Relaxed crystal structures

ZnTe6O13 (R-3), relaxed in r2SCAN:
{"group": "R-3", "cell": {"a": 10.196, "c": 19.157}, "sites": [["Zn", "6c", 0, 0, 0.2418], ["Te", "18f", 0.0624, 0.2329, 0.9087], ["Te", "18f", 0.0826, 0.2377, 0.4041], ["O", "6c", 0, 0, 0.4124], ["O", "18f", -0.0008, 0.7478, 0.4477], ["O", "18f", 0.0522, 0.1947, 0.813], ["O", "18f", 0.0548, 0.1831, 0.0705], ["O", "18f", 0.0894, 0.8854, 0.3072]]}
